Relaxed structures: amorphous SiO2/HfO2 with an oxide layer of 50% Sr and 50% Tb

Each slab has the added oxide between SiO2 below and HfO2 above. Learned potentials melted, quenched and relaxed it. DFT then relaxed only its middle, for up to 12 steps.

A slab (Hf24O106Si24Sr4Tb4), relaxed in r2SCAN:
162
Lattice="10.5 0 0 0 10.5 0 0 0 29" pbc="T T F"
O 0.461 9.756 5.163
O 0.655 1.933 5.269
O 9.621 7.134 5.358
O 3.019 0.403 5.596
O 9.746 4.379 5.662
Si 1.363 0.512 5.772
O 8.379 9.39 5.846
Si 9.87 8.713 5.857
Si 10.28 2.947 6.253
Si 9.252 5.818 6.306
O 5.738 10.232 6.276
O 7.651 5.815 6.712
O 3.642 8.702 6.714
Si 4.124 10.233 6.653
O 8.962 2.128 6.791
O 4.944 6.432 6.79
Si 7.14 9.61 6.904
O 2.16 6.698 7.253
O 0.056 8.493 7.309
O 1.25 0.537 7.389
Si 3.674 7.267 7.425
Si 6.43 6.566 7.504
O 0.745 3.134 7.569
O 6.796 8.162 7.567
O 10.139 5.967 7.662
Si 0.728 7.141 7.905
O 7.773 0.113 8.017
O 4.055 0.388 8.147
Si 8.644 1.46 8.243
Si 0.999 1.764 8.425
O 10.051 1.286 9.036
O 7.724 2.537 9.043
O 6.143 5.999 9.026
O 3.961 7.389 9.02
Si 3.106 0.424 9.431
O 2.255 1.83 9.418
O 0.963 7.383 9.522
O 1.943 9.775 9.453
Si 4.982 6.607 10.099
Si 1.414 8.647 10.48
Si 7.773 2.963 10.599
O 4.058 0.21 10.703
O 9.392 2.944 11.011
O 4.046 5.564 10.989
O 7.182 4.351 11.106
Sr 8.213 6.539 11.123
O 5.872 7.44 11.122
O 0.079 8.931 11.346
O 7.023 1.771 11.46
O 2.6 8.682 11.618
Si 3.274 10.158 12.025
O 8.902 0.126 12.181
O 2.136 0.834 12.223
O 2.708 3.534 12.153
Si 3.7 4.811 12.426
Si 9.705 3.345 12.551
Si 7.766 1.114 12.736
Si 9.84 9.427 12.719
O 9.34 4.853 12.83
Si 2.124 2.276 12.989
O 8.846 8.149 12.999
O 0.525 2.642 13.194
O 4.975 4.228 13.171
O 4.194 9.949 13.273
O 8.575 2.432 13.419
Sr 5.105 7.693 13.434
Tb 7.066 4.341 13.511
O 3.039 5.875 13.505
O 6.858 0.546 13.894
O 7.229 6.472 13.912
O 0.122 9.8 14.065
Si 8.463 7.382 14.416
O 2.583 2.01 14.505
O 2.783 7.992 14.981
O 9.717 6.744 15.133
Si 3.051 6.38 15.157
Tb 0.288 1.302 15.339
O 6.692 3.239 15.299
Tb 3.628 10.091 15.415
O 7.946 8.47 15.526
O 5.36 8.713 15.647
Hf 6.969 1.415 15.746
O 4.481 5.887 15.719
Sr 4.212 3.394 15.773
O 1.786 5.918 16.026
Tb 0.701 8.165 15.972
O 8.84 0.859 16.116
O 5.096 1.012 16.227
O 1.616 10.431 16.212
Si 6.659 8.548 16.514
Sr 8.743 5.633 17.508
O 6.942 9.826 17.508
O 6.643 7.322 17.616
O 0.106 1.701 17.819
O 0.227 4.347 17.761
O 6.592 4.524 17.766
O 0.216 7.11 17.848
O 3.447 4.464 17.863
O 10.414 9.65 17.9
O 3.537 9.78 17.881
O 3.393 1.784 18.008
O 7.004 1.76 17.95
O 3.393 7.047 18.024
Hf 8.848 0.513 18.229
Hf 1.703 5.649 18.208
Hf 5.058 5.73 18.186
Hf 1.74 0.404 18.306
Hf 5.144 0.569 18.317
Hf 10.466 3.16 19.398
Hf 6.917 3.291 19.406
Hf 3.408 3.166 19.524
O 8.687 4.168 19.486
Hf 7.004 8.296 19.543
Hf 10.42 8.274 19.478
Hf 3.48 8.369 19.476
O 5.32 9.514 19.631
O 8.592 9.533 19.597
O 1.719 9.458 19.688
O 1.718 4.276 19.787
O 5.12 4.335 19.762
O 8.669 7.032 19.846
O 1.681 1.711 19.927
O 8.853 1.679 19.866
O 5.202 1.781 19.91
O 1.664 6.953 19.937
O 5.271 6.969 19.878
O 3.458 2.872 21.584
O 6.96 2.873 21.585
O 10.461 2.871 21.587
O 3.461 8.122 21.582
O 6.964 8.124 21.581
O 10.464 8.123 21.581
O 3.46 0.345 21.777
O 6.963 0.347 21.779
O 10.46 0.344 21.781
O 3.461 5.595 21.78
O 6.959 5.595 21.779
O 10.458 5.595 21.781
Hf 1.71 1.459 22.069
Hf 5.211 1.46 22.066
Hf 8.712 1.46 22.07
Hf 1.71 6.709 22.065
Hf 5.21 6.711 22.066
Hf 8.708 6.709 22.067
Hf 3.46 4.123 23.169
Hf 6.958 4.123 23.169
Hf 10.459 4.123 23.171
Hf 3.46 9.373 23.167
Hf 6.961 9.374 23.167
Hf 10.46 9.371 23.168
O 1.71 2.827 23.541
O 5.21 2.827 23.539
O 8.711 2.828 23.542
O 1.71 8.077 23.536
O 5.213 8.079 23.537
O 8.711 8.078 23.538
O 1.711 0.018 23.594
O 5.21 0.019 23.591
O 8.71 0.02 23.596
O 1.71 5.269 23.592
O 5.21 5.269 23.594
O 8.707 5.269 23.595

A slab (Hf24O106Si24Sr4Tb4), relaxed in r2SCAN:
162
Lattice="10.5 0 0 0 10.5 0 0 0 29" pbc="T T F"
O 3.448 8.718 5.065
O 0.634 7.739 5.22
O 6.03 9.548 5.195
O 8.596 8.468 5.553
O 4.009 0.845 5.662
O 7.993 0.663 5.827
Si 2.166 7.961 5.791
Si 4.506 9.771 5.776
O 9.42 3.087 5.945
O 9.349 5.873 6.037
O 2.666 6.396 6.017
Si 7.485 9.611 5.968
O 3.148 3.468 6.129
Si 9.773 7.464 6.109
O 10.472 0.589 6.211
Si 9.185 1.55 6.505
Si 3.411 1.947 6.724
Si 2.521 4.906 6.725
Si 9.834 4.478 6.75
O 0.948 4.583 6.899
O 1.863 9.152 6.905
Si 1.078 0.036 7.267
O 2.069 1.305 7.382
O 4.611 9.432 7.374
O 7.209 9.273 7.531
O 10.144 7.732 7.686
O 4.399 2.02 8.021
O 8.902 1.745 8.105
O 3.348 5.159 8.082
O 9.188 4.302 8.239
Si 5.838 8.989 8.329
O 0.243 10.16 8.607
O 5.655 7.423 8.717
Si 8.434 3.065 8.956
Si 10.127 8.71 9.016
O 6.923 3.364 9.174
Si 4.683 1.097 9.374
O 5.567 10.185 9.393
Si 3.321 5.128 9.684
O 8.747 9.086 9.815
O 3.266 0.743 10.141
O 4.811 5.486 10.242
O 2.279 6.229 10.185
Si 5.826 6.728 10.158
O 0.417 7.907 10.174
O 9.171 2.918 10.434
O 2.984 3.732 10.418
O 5.526 1.764 10.623
O 10.293 5.315 10.732
O 7.293 6.147 10.66
Si 0.851 6.536 10.881
Si 8.593 9.46 11.396
Sr 6.662 3.84 11.463
Si 9.96 3.882 11.465
O 5.748 7.73 11.461
O 7.231 10.297 11.537
Si 3.204 0.66 11.771
Si 6.014 0.779 11.87
O 0.878 3.22 11.89
Si 2.446 3.517 11.954
Si 7.147 7.052 12.092
O 9.81 10.245 12.079
O 8.379 8.072 12.234
O 1.917 10.379 12.257
O 4.619 0.049 12.353
O 3.211 2.174 12.474
O 1.054 6.697 12.467
O 9.011 3.959 12.762
O 2.821 4.779 12.901
O 6.514 1.829 12.957
Si 0.555 10.262 13.17
O 6.963 6.166 13.381
Si 2.133 6.174 13.582
O 0.31 1.156 13.994
O 3.239 7.232 13.998
O 0.673 8.999 14.116
Tb 8.505 1.976 14.163
Sr 9.245 5.734 14.608
Sr 4.661 2.038 14.859
O 1.284 5.759 14.907
O 7.02 3.196 15.107
Sr 5.279 6.814 15.091
O 8.05 0.123 15.163
O 2.484 2.728 15.706
O 9.768 2.835 15.931
O 4.788 4.485 15.899
Tb 1.948 8.603 15.884
Hf 0.862 1.677 15.957
O 8.87 7.699 16.094
O 3.476 10.316 16.09
Tb 2.631 4.775 16.498
Hf 8.996 9.609 16.478
O 0.384 10.314 16.451
Hf 6.533 3.88 16.811
O 8.403 4.9 16.829
O 3.468 7.041 16.765
O 5.463 1.816 17.368
Hf 4.25 0.108 17.843
O 0.733 8.154 17.793
O 0.597 5.077 17.874
O 0.682 2.157 18.007
Hf 9.549 3.563 17.968
O 6.022 5.631 18.026
Tb 9.513 6.745 18.032
O 5.23 8.809 18.166
O 8.044 9.702 18.232
O 7.597 2.793 18.356
Hf 4.319 6.804 18.549
O 3.238 5.03 18.668
O 2.561 10.189 18.767
O 3.759 1.833 19.211
Hf 5.903 2.088 19.401
O 8.906 4.843 19.404
O 8.009 7.301 19.5
Hf 6.792 8.898 19.548
Hf 1.357 8.796 19.593
Hf 1.763 1.682 19.66
Hf 1.581 5.444 19.697
O 2.794 7.351 19.717
Hf 7.086 5.5 19.778
O 5.817 0.188 20.066
O 0.292 7.043 20.145
O 0.529 0.147 20.204
O 0.869 3.572 20.158
O 5.752 3.857 20.207
O 5.626 7.134 20.192
O 1.675 1.927 21.824
O 6.925 1.917 21.825
O 1.677 5.415 21.819
O 6.926 5.419 21.822
O 1.677 8.918 21.823
O 6.928 8.913 21.824
O 4.4 1.916 22.018
O 9.648 1.921 22.015
O 4.402 5.416 22.015
O 9.651 5.419 22.012
O 4.401 8.915 22.015
O 9.653 8.921 22.017
Hf 0.265 0.172 22.308
Hf 5.516 0.166 22.308
Hf 0.268 3.67 22.305
Hf 5.516 3.668 22.308
Hf 0.268 7.167 22.303
Hf 5.519 7.166 22.308
Hf 2.931 1.918 23.406
Hf 8.182 1.918 23.408
Hf 2.932 5.415 23.404
Hf 8.185 5.417 23.405
Hf 2.933 8.915 23.405
Hf 8.183 8.916 23.407
O 1.639 0.173 23.777
O 4.079 0.164 23.831
O 6.888 0.167 23.778
O 9.329 0.169 23.833
O 1.64 3.674 23.781
O 4.081 3.666 23.831
O 6.891 3.67 23.778
O 9.332 3.668 23.831
O 1.641 7.167 23.775
O 4.081 7.165 23.832
O 6.891 7.168 23.782
O 9.333 7.167 23.828

A slab (Hf24O106Si24Sr4Tb4), relaxed in r2SCAN:
162
Lattice="10.5 0 0 0 10.5 0 0 0 29" pbc="T T F"
O 6.463 9.793 5.227
O 0.962 0.732 5.28
O 8.982 10.395 5.287
O 3.79 0.089 5.508
O 9.45 2.54 5.528
O 8.366 7.775 5.465
O 7.145 3.904 5.607
O 9.337 5.275 5.838
Si 7.912 9.303 5.806
Si 9.97 1.032 5.888
O 4.889 5.607 5.911
O 4.597 8.189 5.955
Si 2.286 0.317 6.144
Si 5.062 9.721 6.065
O 4.737 3.018 6.151
Si 8.681 3.822 6.175
Si 5.747 4.28 6.342
Si 9.066 6.73 6.519
Si 4.341 6.861 6.816
O 0.046 7.358 6.849
O 1.889 9.407 6.856
O 2.49 1.681 7.018
O 2.732 6.909 7.161
Si 3.699 2.698 7.34
Si 1.471 7.931 7.413
O 7.829 9.237 7.439
O 9.979 0.842 7.504
O 5.452 10.163 7.604
O 8.748 3.639 7.795
O 8.011 6.479 7.779
O 3.157 4.156 7.881
O 6.177 4.528 7.893
O 5.326 6.929 8.125
O 0.675 4.201 8.519
Si 6.609 5.971 8.5
Si 6.807 9.943 8.494
O 4.516 2.015 8.559
O 7.736 0.713 9.036
Si 9.379 1.032 8.996
O 1.274 8.197 8.997
Si 9.682 3.904 9.097
Si 2.191 4.159 9.219
O 10.42 0.095 9.773
O 9.544 2.438 9.791
O 6.783 8.906 9.778
O 2.357 2.672 9.891
Si 3.8 1.902 10.09
O 9.148 5.059 10.109
O 6.636 5.777 10.055
Si 0.357 9.082 10.067
Sr 3.641 7.453 10.196
O 9.43 8.36 10.17
O 2.67 5.271 10.254
O 3.461 0.32 10.488
Si 7.997 8.578 10.964
Si 7.908 5.608 11.059
O 4.709 2.644 11.181
O 1.416 9.168 11.26
O 7.98 7.099 11.675
Si 2.643 10.157 11.807
Sr 6.915 1.443 12.036
O 4.895 6.739 12.102
O 7.883 9.675 12.074
O 7.59 4.542 12.156
O 3.607 8.934 12.318
Tb 4.126 4.541 12.434
O 2.134 0.769 12.772
Si 3.926 7.504 13.168
O 2.738 6.423 13.306
O 7.87 2.608 13.723
Si 7.377 4.095 13.774
O 6.023 0.575 13.95
O 5.801 4.556 13.985
O 3.043 3.701 14.114
Sr 6.967 8.814 14.427
O 4.587 8.003 14.549
O 8.485 4.989 14.624
Sr 0.996 5.136 14.66
Tb 2.128 1.612 14.79
Si 5.611 1.087 15.41
O 3.988 0.895 15.55
Tb 4.167 4.672 15.842
O 1.666 10.14 15.921
O 5.998 2.574 16.001
O 1.138 3.048 16.07
Si 8.548 5.721 16.09
O 7.283 6.76 16.089
O 10.037 6.32 16.218
Tb 3.741 9.23 16.199
O 2.476 6.248 16.349
O 6.056 10.202 16.281
O 8.194 4.767 17.404
O 3.288 3.738 17.594
O 5.505 4.95 17.747
O 10.398 1.374 17.822
Hf 1.169 6.718 17.788
O 5.102 8.191 17.81
O 10.407 8.41 17.791
Hf 0.976 10.154 17.793
O 7.732 1.288 17.87
Hf 6.568 2.998 17.99
O 7.652 8.513 18.016
O 5.277 1.389 18.138
Hf 1.355 2.955 18.066
Hf 6.622 6.721 18.075
O 2.505 8.742 18.147
O 0.499 4.825 18.159
Hf 6.523 10.189 18.34
O 2.402 1.018 18.364
O 2.759 6.387 19.189
Hf 3.949 4.729 19.323
Hf 9.123 1.398 19.401
O 8.023 3.225 19.45
Hf 9.34 4.832 19.364
Hf 3.915 8.088 19.442
Hf 9.155 8.389 19.418
Hf 3.895 1.577 19.507
O 8.046 6.487 19.457
O 5.336 3.192 19.816
O 5.28 6.567 19.843
O 0.025 6.706 19.819
O 4.954 10.012 19.818
O 0.044 10.089 19.817
O 7.961 10.177 19.817
O 0.005 3.025 19.855
O 2.696 3.201 19.857
O 4.114 1.348 21.526
O 9.367 1.354 21.512
O 4.115 4.838 21.533
O 9.368 4.85 21.512
O 4.117 8.336 21.526
O 9.37 8.348 21.509
O 1.392 1.35 21.722
O 6.638 1.35 21.71
O 1.393 4.848 21.725
O 6.64 4.848 21.715
O 6.641 8.346 21.706
O 1.396 8.35 21.717
Hf 0.277 3.1 22.004
Hf 5.52 3.098 22.012
Hf 0.278 6.6 22
Hf 5.523 6.596 22.011
Hf 0.28 10.1 22.001
Hf 5.525 10.096 22.003
Hf 2.86 1.346 23.113
Hf 8.108 1.35 23.095
Hf 2.858 4.845 23.117
Hf 8.112 4.85 23.097
Hf 2.86 8.345 23.111
Hf 8.111 8.349 23.092
O 1.708 3.097 23.541
O 4.151 3.09 23.49
O 6.96 3.1 23.531
O 9.399 3.103 23.469
O 1.707 6.6 23.537
O 4.15 6.594 23.485
O 6.96 6.603 23.531
O 9.4 6.604 23.464
O 1.709 10.098 23.538
O 4.152 10.091 23.474
O 6.96 10.1 23.525
O 9.399 10.1 23.462

A slab (Hf24O106Si24Sr4Tb4), relaxed in r2SCAN:
162
Lattice="10.5 0 0 0 10.5 0 0 0 29" pbc="T T F"
O 3.967 4.629 5.066
O 3.258 1.998 5.302
O 1.226 3.705 5.358
O 4.621 7.228 5.399
Si 2.859 3.557 5.661
O 6.643 5.344 5.729
Si 5.016 5.669 5.813
O 9.648 1.973 6.13
O 9.304 4.615 6.109
O 6.356 9.007 6.064
O 3.869 9.921 6.118
O 8.404 7.239 6.167
Si 10.417 3.417 6.34
Si 4.815 8.59 6.333
O 8.76 9.915 6.291
Si 3.644 0.997 6.548
Si 8.084 5.656 6.494
Si 7.81 8.662 6.696
Si 8.967 0.831 7.079
O 5.014 1.647 7.137
O 2.965 3.715 7.273
O 4.716 5.544 7.391
O 7.546 1.38 7.637
O 2.458 1.23 7.69
O 0.539 3.223 7.859
O 4.599 8.04 7.863
O 2.336 6.853 8.047
O 8.011 5.58 8.123
Si 2.073 2.758 8.225
Si 6.07 1.26 8.284
Si 3.93 6.607 8.289
O 7.625 8.585 8.329
O 9.85 0.458 8.373
O 5.637 10.237 8.652
O 10.43 6.488 8.847
O 0.984 8.976 8.938
Si 1.245 7.378 9.194
Si 9.129 5.7 9.296
O 5.661 2.261 9.49
Si 6.831 9.44 9.469
Si 10.394 9.977 9.584
O 2.396 2.989 9.748
O 4.212 6.269 9.838
O 7.561 0.301 10.103
O 9.697 4.353 10.073
O 0.882 0.44 10.543
O 9.407 9.127 10.514
O 7.393 3.472 10.706
O 8.283 6.108 10.701
O 1.752 7.23 10.7
O 6.274 8.576 10.665
Sr 3.699 8.93 10.755
Si 5.806 2.882 11.002
Si 8.515 4.447 11.234
Si 2.792 3.063 11.296
Si 4.231 5.559 11.304
O 5.401 4.474 11.388
Si 7.928 0.999 11.497
O 9.352 1.797 11.457
O 4.194 2.332 11.573
O 2.867 4.675 11.669
Si 0.386 1.315 11.799
O 6.565 1.727 12.045
O 1.481 2.493 12.104
Tb 8.072 8.021 12.055
O 4.383 6.779 12.315
Sr 0.718 5.952 12.632
O 8.165 10.342 12.716
O 8.913 4.527 12.768
O 4.123 9.245 13.039
O 0.243 0.478 13.184
O 9.716 7.656 13.488
Si 4.843 7.864 13.518
O 6.433 8.145 13.512
Si 9.268 0.289 13.91
Sr 5.765 0.292 13.965
O 8.752 1.711 14.408
Tb 7.704 3.781 14.631
O 4.275 7.251 14.882
O 5.877 2.648 15.017
O 0.917 6.251 15.085
O 9.505 9.829 15.157
Hf 10.21 7.827 15.395
O 7.007 5.721 15.481
Sr 0.043 1.685 16.14
Tb 2.752 6.739 16.198
O 1.418 8.629 16.246
O 5.389 10.444 16.342
O 8.985 3.656 16.353
O 8.558 7.548 16.718
Si 7.256 6.504 16.819
Tb 5.303 2.037 16.909
O 6.182 7.427 17.715
Hf 5.159 9.358 17.941
O 3.328 5.447 17.983
O 3.453 8.021 17.972
O 10.418 10.337 17.984
O 3.285 10.449 17.973
O 3.449 2.554 18.073
O 7.402 5.408 18.088
O 7.085 2.247 18.174
O 10.392 2.544 18.26
Hf 8.667 3.626 18.291
O 0.126 7.672 18.291
Hf 1.679 9.208 18.266
O 7.179 9.875 18.277
Hf 8.93 8.981 18.492
Hf 3.395 4.002 19.442
O 9.473 4.997 19.482
O 5.233 0.201 19.551
Hf 3.485 6.838 19.61
Hf 7.152 0.977 19.738
Hf 3.399 1.137 19.66
Hf 10.495 1.258 19.727
Hf 6.64 6.519 19.698
Hf 0.204 6.377 19.822
O 1.641 0.091 19.887
O 5.013 5.394 19.921
O 1.935 5.411 20.033
O 8.53 7.673 20.021
O 8.897 10.432 20.009
O 1.836 8.007 20.121
O 5.237 7.972 20.092
O 8.641 2.491 20.191
O 1.895 2.663 20.199
O 4.87 2.716 20.213
O 3.446 1.466 21.82
O 6.943 1.468 21.819
O 10.442 1.466 21.816
O 3.446 6.716 21.819
O 6.939 6.717 21.821
O 10.444 6.715 21.816
O 3.447 3.993 22.012
O 6.941 3.994 22.013
O 10.446 3.991 22.011
O 3.447 9.243 22.012
O 6.942 9.245 22.01
O 10.444 9.243 22.011
Hf 1.696 2.877 22.299
Hf 5.194 2.876 22.303
Hf 8.693 2.878 22.3
Hf 1.694 8.129 22.297
Hf 5.195 8.126 22.301
Hf 8.693 8.129 22.3
Hf 3.447 0.212 23.403
Hf 6.945 0.214 23.403
Hf 10.445 0.216 23.4
Hf 3.446 5.463 23.402
Hf 6.943 5.462 23.404
Hf 10.446 5.463 23.399
O 1.691 1.509 23.773
O 5.198 1.507 23.779
O 8.696 1.507 23.775
O 1.697 4.315 23.826
O 5.193 4.313 23.834
O 8.694 4.313 23.826
O 1.692 6.757 23.769
O 5.194 6.756 23.777
O 8.696 6.754 23.77
O 1.697 9.567 23.824
O 5.195 9.564 23.83
O 8.693 9.565 23.826

A slab (Hf24O106Si24Sr4Tb4), relaxed in r2SCAN:
162
Lattice="10.5 0 0 0 10.5 0 0 0 30" pbc="T T F"
O 2.502 4.258 5.481
O 5.231 5.897 5.703
O 10.445 3.09 5.899
Si 3.899 4.96 6.13
O 7.493 2.953 6.325
O 7.966 6.501 6.36
Si 1.437 3.488 6.494
O 4.702 3.563 6.458
Si 9.06 3.06 6.84
Si 6.396 6.218 6.847
O 0.376 6.528 6.872
O 3.147 6.063 7.103
O 2.119 2.193 7.158
Si 6.14 3.351 7.207
Si 9.309 6.097 7.242
O 9.16 4.525 7.484
O 5.918 7.503 7.703
O 6.425 4.864 7.784
Si 1.668 5.991 7.793
O 9.197 1.808 7.873
O 1.319 4.409 7.854
O 5.834 2.175 8.277
O 5.696 10.062 8.441
O 3.481 0.656 8.523
Si 2.323 1.757 8.71
O 9.209 6.753 8.691
Si 5.029 0.92 8.941
Si 6.169 8.598 8.862
O 7.749 8.847 9.053
O 0.892 1.212 9.232
O 1.892 6.64 9.273
Si 9.854 1.72 9.355
O 3.08 2.977 9.473
Si 8.914 7.93 9.718
O 10.28 8.767 9.981
O 9.6 3.128 10.088
O 5.38 8.088 10.197
O 9.353 0.617 10.461
O 5.234 1.051 10.555
Si 1.585 6.092 10.769
O 0.172 5.326 10.852
Si 3.067 3.501 10.996
O 2.788 5.048 11.067
O 8.448 7.36 11.145
Si 10.381 9.94 11.095
Si 9.681 4.154 11.337
O 1.439 10.391 11.362
O 1.934 2.536 11.639
O 8.202 4.779 11.632
O 4.42 3.191 11.821
Si 5.436 7.963 11.841
O 1.647 7.189 11.923
Si 4.928 1.646 12.028
O 6.2 6.524 12.123
Si 7.794 6.283 12.152
Si 2.025 1.063 12.3
O 6.157 9.269 12.402
O 9.708 9.635 12.492
O 3.612 0.804 12.645
O 10.206 3.441 12.678
O 4.029 7.838 12.666
Tb 7.762 0.12 12.875
O 6.184 1.764 13.005
Si 2.626 7.169 13.253
O 1.073 1.2 13.597
O 8.326 6.416 13.654
O 2.814 5.723 13.931
Si 0.036 2.514 13.981
O 2.019 8.231 14.309
O 9.145 1.772 14.36
Tb 6.686 3.425 14.699
O 7.892 9.661 14.678
Sr 10.483 9.669 14.795
Sr 3.925 9.701 14.911
O 0.84 3.228 15.158
Tb 3.077 4.088 15.345
Si 8.18 6.339 15.302
O 4.347 1.59 15.532
O 8.182 4.756 15.673
O 5.221 4.373 15.878
O 6.832 7.091 15.852
O 9.317 7.377 15.881
O 6.836 2.06 16.31
Hf 7.653 8.887 16.412
Si 5.462 1.265 16.642
Sr 1.187 7.256 16.57
O 2.278 9.659 16.729
O 5.887 10.117 16.733
Sr 9.285 2.152 16.865
O 9.268 10.002 16.944
O 2.478 5.284 16.96
Tb 6.062 4.775 18.026
O 4.931 1.404 18.194
O 7.865 6.061 18.546
O 0.503 0.768 18.56
O 0.496 3.464 18.642
O 7.896 3.453 18.57
O 7.508 8.748 18.602
Hf 2.169 9.981 18.641
O 7.667 0.761 18.749
O 4.045 3.886 18.692
O 0.453 6.016 18.661
O 0.569 8.67 18.662
Hf 2.189 4.726 18.836
O 4.122 9.093 18.8
Hf 9.367 10.072 19.012
Hf 5.918 10.156 19.043
Hf 9.348 4.859 19.172
O 5.593 6.451 19.611
O 2.609 1.132 19.867
O 2.555 6.373 19.956
Hf 4.247 2.414 20.096
Hf 7.524 7.329 20.101
Hf 0.701 2.101 20.163
Hf 7.616 2.21 20.212
Hf 0.588 7.404 20.218
Hf 4.117 7.654 20.228
O 5.802 1.019 20.506
O 9.432 1.051 20.47
O 2.317 3.544 20.639
O 5.971 3.563 20.578
O 9.314 6.265 20.613
O 9.328 8.747 20.592
O 2.26 8.818 20.629
O 9.369 3.544 20.707
O 5.933 8.783 20.674
O 0.617 2.392 22.301
O 4.115 2.392 22.302
O 7.617 2.394 22.3
O 0.618 7.642 22.303
O 4.116 7.642 22.304
O 7.62 7.643 22.303
O 0.623 4.919 22.498
O 4.121 4.918 22.497
O 7.622 4.92 22.495
O 0.621 10.168 22.497
O 4.12 10.168 22.497
O 7.621 10.169 22.495
Hf 2.371 3.804 22.787
Hf 5.872 3.805 22.785
Hf 9.371 3.806 22.785
Hf 2.37 9.054 22.789
Hf 5.871 9.056 22.786
Hf 9.37 9.055 22.788
Hf 0.621 1.141 23.885
Hf 4.122 1.141 23.886
Hf 7.622 1.141 23.884
Hf 0.623 6.39 23.888
Hf 4.123 6.388 23.888
Hf 7.623 6.39 23.887
O 2.367 2.433 24.26
O 5.869 2.435 24.256
O 9.368 2.435 24.257
O 2.374 5.242 24.312
O 5.874 5.243 24.311
O 9.372 5.243 24.311
O 2.368 7.683 24.263
O 5.869 7.684 24.259
O 9.371 7.685 24.261
O 2.372 10.492 24.311
O 5.873 10.493 24.31
O 9.371 10.493 24.311

A slab (Hf24O106Si24Sr4Tb4), relaxed in r2SCAN:
162
Lattice="10.5 0 0 0 10.5 0 0 0 29" pbc="T T F"
O 4.016 4.548 5.226
O 1.372 5.433 5.346
O 9.2 5.596 5.298
O 5.059 8.904 5.307
O 6.581 5.103 5.432
O 3.246 7.139 5.406
O 7.426 7.683 5.471
O 7.062 10.428 5.544
O 5.934 2.507 5.59
O 8.515 2.015 5.693
O 2.529 9.743 5.684
Si 2.9 5.617 5.814
O 0.161 3.307 5.866
Si 5.436 4.038 5.898
Si 7.759 6.128 5.88
O 0.315 0.647 5.996
Si 0.003 4.905 6.019
Si 3.629 8.592 5.978
Si 6.535 8.962 5.973
Si 7.073 1.446 6.124
Si 9.963 1.967 6.396
Si 1.467 10.311 6.769
O 2.956 5.472 7.439
O 5.168 4.098 7.513
O 7.894 6.068 7.492
O 0.84 8.974 7.488
O 10.377 5.223 7.618
O 3.792 8.636 7.614
O 6.391 8.9 7.612
O 7.075 1.338 7.742
O 2.117 0.875 7.843
O 9.82 1.981 8.016
O 5.305 6.587 7.972
Si 4.356 5.309 8.237
O 4.625 1.343 8.322
Si 5.158 8.145 8.355
Si 9.157 5.873 8.471
Si 10.449 8.799 8.864
O 9.423 10.081 8.934
Si 3.113 1.479 8.982
Si 6.091 1.536 8.997
O 9.707 7.34 9.003
Si 9.705 1.139 9.377
O 2.769 2.922 9.491
O 8.677 4.786 9.62
O 6.451 3.011 9.653
O 4.173 5.462 9.842
O 4.965 8.176 9.931
O 6.313 0.38 10.132
O 0.99 8.967 10.126
O 2.974 0.372 10.291
O 8.739 2.104 10.252
Si 7.876 3.503 10.282
O 0.47 1.035 10.409
Si 4.896 6.731 10.742
Si 1.511 10.35 10.801
Sr 2.436 4.453 11.231
O 6.32 6.326 11.227
Si 6.989 10.357 11.54
O 8.424 9.662 11.597
O 3.686 6.949 11.792
O 7.697 3.824 11.868
O 7.051 1.295 12.411
O 6.003 9.453 12.447
O 1.541 10.211 12.426
O 3.789 3.007 12.531
Sr 4.266 0.605 12.699
Sr 7.544 7.488 12.777
Si 7.406 2.755 13.064
Sr 9.253 0.332 13.529
O 4.873 5.277 13.64
Si 4.539 3.685 13.742
O 1.97 5.949 13.759
Hf 3.74 7.017 13.774
O 6.085 3.095 13.957
O 8.644 2.588 14.053
Si 1.845 10.017 14.069
O 2.937 8.852 14.186
O 2.369 0.935 14.559
O 5.469 7.751 14.837
O 0.433 9.657 14.759
O 8.323 8.574 14.918
O 5.032 0.333 15.076
O 3.912 3.503 15.234
O 7.832 4.808 15.438
O 9.945 6.457 15.502
Hf 6.431 9.514 15.483
O 7.747 0.511 15.596
Hf 1.562 5.826 15.691
Tb 5.617 5.218 15.835
O 3.513 6.302 15.781
O 0.026 4.019 15.893
Si 9.264 5.103 16.037
Hf 9.996 8.484 16.055
Tb 3.648 1.5 16.255
Tb 7.959 2.439 16.272
O 1.401 7.642 16.541
Tb 3.745 8.129 17.017
O 6.047 3.382 17.118
O 5.733 9.408 17.39
O 2.797 10.127 17.377
O 5.56 6.482 17.522
O 1.834 4.985 17.599
O 9.337 9.436 17.606
O 9.162 5.007 17.668
O 9.577 1.954 17.898
Hf 0.503 3.383 17.923
O 1.957 2.098 18.068
O 4.499 1.523 18.796
O 7.169 1.465 18.807
Hf 9.168 0.248 19.045
Hf 5.878 3.054 19.01
Hf 2.442 0.407 19.118
O 3.492 7.108 19.077
Hf 5.816 10.402 19.126
Hf 1.793 6.029 19.299
O 0.128 6.985 19.282
Hf 8.843 5.987 19.4
Hf 5.37 6.324 19.407
O 7.283 7.053 19.504
O 4.417 4.455 19.635
O 0.569 10.238 19.631
O 0.515 4.303 19.732
O 7.389 4.341 19.737
O 4.017 9.654 19.785
O 7.577 9.674 19.798
O 2.256 0.372 21.383
O 5.759 0.371 21.381
O 9.255 0.371 21.386
O 2.257 5.62 21.372
O 5.759 5.621 21.371
O 9.257 5.62 21.37
O 2.257 3.091 21.57
O 5.755 3.092 21.572
O 9.256 3.093 21.572
O 2.257 8.346 21.576
O 5.756 8.345 21.575
O 9.257 8.345 21.576
Hf 0.507 4.206 21.853
Hf 4.006 4.205 21.855
Hf 7.505 4.207 21.853
Hf 0.507 9.459 21.868
Hf 4.008 9.458 21.866
Hf 7.507 9.459 21.867
Hf 2.256 1.622 22.965
Hf 5.756 1.62 22.965
Hf 9.255 1.624 22.967
Hf 2.256 6.867 22.958
Hf 5.756 6.868 22.958
Hf 9.256 6.866 22.958
O 0.508 0.326 23.343
O 4.011 0.324 23.34
O 7.505 0.325 23.342
O 0.506 5.572 23.328
O 4.008 5.571 23.328
O 7.509 5.572 23.328
O 0.507 2.768 23.382
O 4.005 2.766 23.386
O 7.504 2.768 23.384
O 0.507 8.012 23.387
O 4.005 8.012 23.388
O 7.504 8.012 23.386
